Relaxed structures: ZnS0.5Te0.5/AlAs on GaAs0.71P0.29(110)

Each layer is strained to the substrate's lattice, and an alloy is one quasirandom cell.

Bulk AlAs, strained in its (110) plane (AlAs), relaxed in r2SCAN+rVV10:
{"group": "Imm2", "cell": {"a": 3.951, "b": 4.04, "c": 5.588}, "sites": [["Al", "2b", 0, 0.5, 0.0018], ["As", "2a", 0, 0, 0.2482]]}

A superlattice of the two layers (32 Al, 32 As, 16 S, 16 Te and 32 Zn atoms), relaxed in r2SCAN:
128
Lattice="7.9026 0 0 0 11.176 0 0 0 32.6821" pbc="T T T"
Zn 0.006 5.449 0.829
Zn 3.95 5.412 0.812
Zn 3.786 0.008 0.861
S 5.95 4.092 0.917
S 1.938 9.754 0.927
Zn 0.151 0.153 1.037
S 1.955 4.089 0.965
Te 5.955 9.776 1.03
Zn 6.077 2.752 2.861
Zn 1.972 8.479 2.877
S 0.062 1.423 3.042
Te 3.891 6.772 3.02
Te 3.908 1.381 3.074
Zn 1.846 2.912 3.083
Te 0.058 6.772 3.092
Zn 5.923 8.3 3.136
Zn 0.023 0.317 5.143
S 1.899 3.98 5.224
Te 5.97 3.997 5.172
Zn 3.758 5.332 5.153
Te 1.929 9.76 5.166
Te 5.98 9.795 5.226
Zn 3.934 0.156 5.383
Zn 0.16 5.515 5.372
Zn 6.122 8.158 7.233
S 0.051 1.383 7.274
S 3.898 1.42 7.318
Zn 1.952 2.739 7.25
S 0.076 6.795 7.31
Te 3.917 6.811 7.255
Zn 5.947 2.582 7.361
Zn 1.822 8.338 7.367
Zn 3.782 11.138 9.133
S 1.932 4.012 9.242
S 5.99 4.012 9.207
Zn 0.018 5.36 9.165
S 1.907 9.786 9.198
Zn 0.133 0.129 9.28
Zn 3.962 5.192 9.271
Te 5.961 9.757 9.262
Zn 1.97 8.5 11.125
Zn 6.093 2.747 11.15
S 0.066 1.412 11.276
Te 3.915 1.376 11.334
Zn 1.84 2.907 11.346
Te 3.888 6.775 11.322
Te 0.052 6.789 11.357
Zn 5.916 8.327 11.402
Zn 0.01 0.304 13.375
Te 5.97 3.983 13.45
Te 1.921 9.765 13.408
S 1.887 3.974 13.487
Zn 3.761 5.313 13.457
Te 5.982 9.793 13.509
Zn 3.936 0.136 13.646
Zn 0.14 5.517 13.653
S 0.025 1.368 15.541
Te 3.938 6.912 15.487
S 3.923 1.395 15.611
Zn 1.956 2.78 15.555
S 0.029 6.872 15.59
Zn 1.818 8.403 15.64
Zn 5.941 2.664 15.697
Zn 6.106 8.356 15.669
Al 0.007 0.093 17.504
Al 3.941 0.053 17.503
As 1.952 4.182 17.519
Al 0.007 5.616 17.543
As 1.954 9.855 17.535
As 5.945 9.859 17.528
As 5.956 4.187 17.562
Al 3.949 5.515 17.683
As 3.955 1.45 19.522
As 7.9 1.443 19.547
As 7.899 7.055 19.518
Al 5.932 8.492 19.547
Al 1.965 2.856 19.557
Al 5.938 2.866 19.593
As 3.954 7.06 19.566
Al 1.97 8.48 19.551
Al 0.001 5.671 21.548
Al 0.002 0.064 21.568
Al 3.95 0.077 21.552
As 1.978 4.254 21.566
As 5.925 4.258 21.596
Al 3.95 5.679 21.585
As 1.979 9.83 21.588
As 5.924 9.833 21.584
As 0.002 1.457 23.584
As 3.95 1.46 23.572
Al 1.974 2.878 23.589
Al 5.929 2.873 23.608
As 0.003 7.039 23.577
As 3.949 7.042 23.607
Al 1.975 8.458 23.61
Al 5.928 8.452 23.595
Al 0.001 0.085 25.611
Al 3.951 0.081 25.592
As 1.974 4.24 25.621
As 5.93 4.242 25.634
Al 0.002 5.662 25.598
Al 3.951 5.656 25.615
As 1.974 9.843 25.627
As 5.929 9.846 25.598
As 3.956 1.445 27.617
As 7.9 1.441 27.648
Al 1.976 2.853 27.641
As 3.955 7.053 27.614
As 7.9 7.052 27.606
Al 1.976 8.464 27.649
Al 5.928 8.474 27.614
Al 5.929 2.867 27.659
Al 3.946 0.09 29.65
As 1.979 4.249 29.648
Al 0.011 5.662 29.612
Al 3.942 5.674 29.622
As 5.925 9.837 29.644
Al 0.007 0.078 29.686
As 5.926 4.255 29.678
As 1.98 9.83 29.691
Al 5.936 8.311 31.545
As 0.023 1.46 31.701
As 3.933 1.472 31.652
Al 5.937 2.826 31.671
Al 1.97 2.87 31.667
As 0.029 6.972 31.654
As 3.924 6.98 31.667
Al 1.966 8.421 31.69
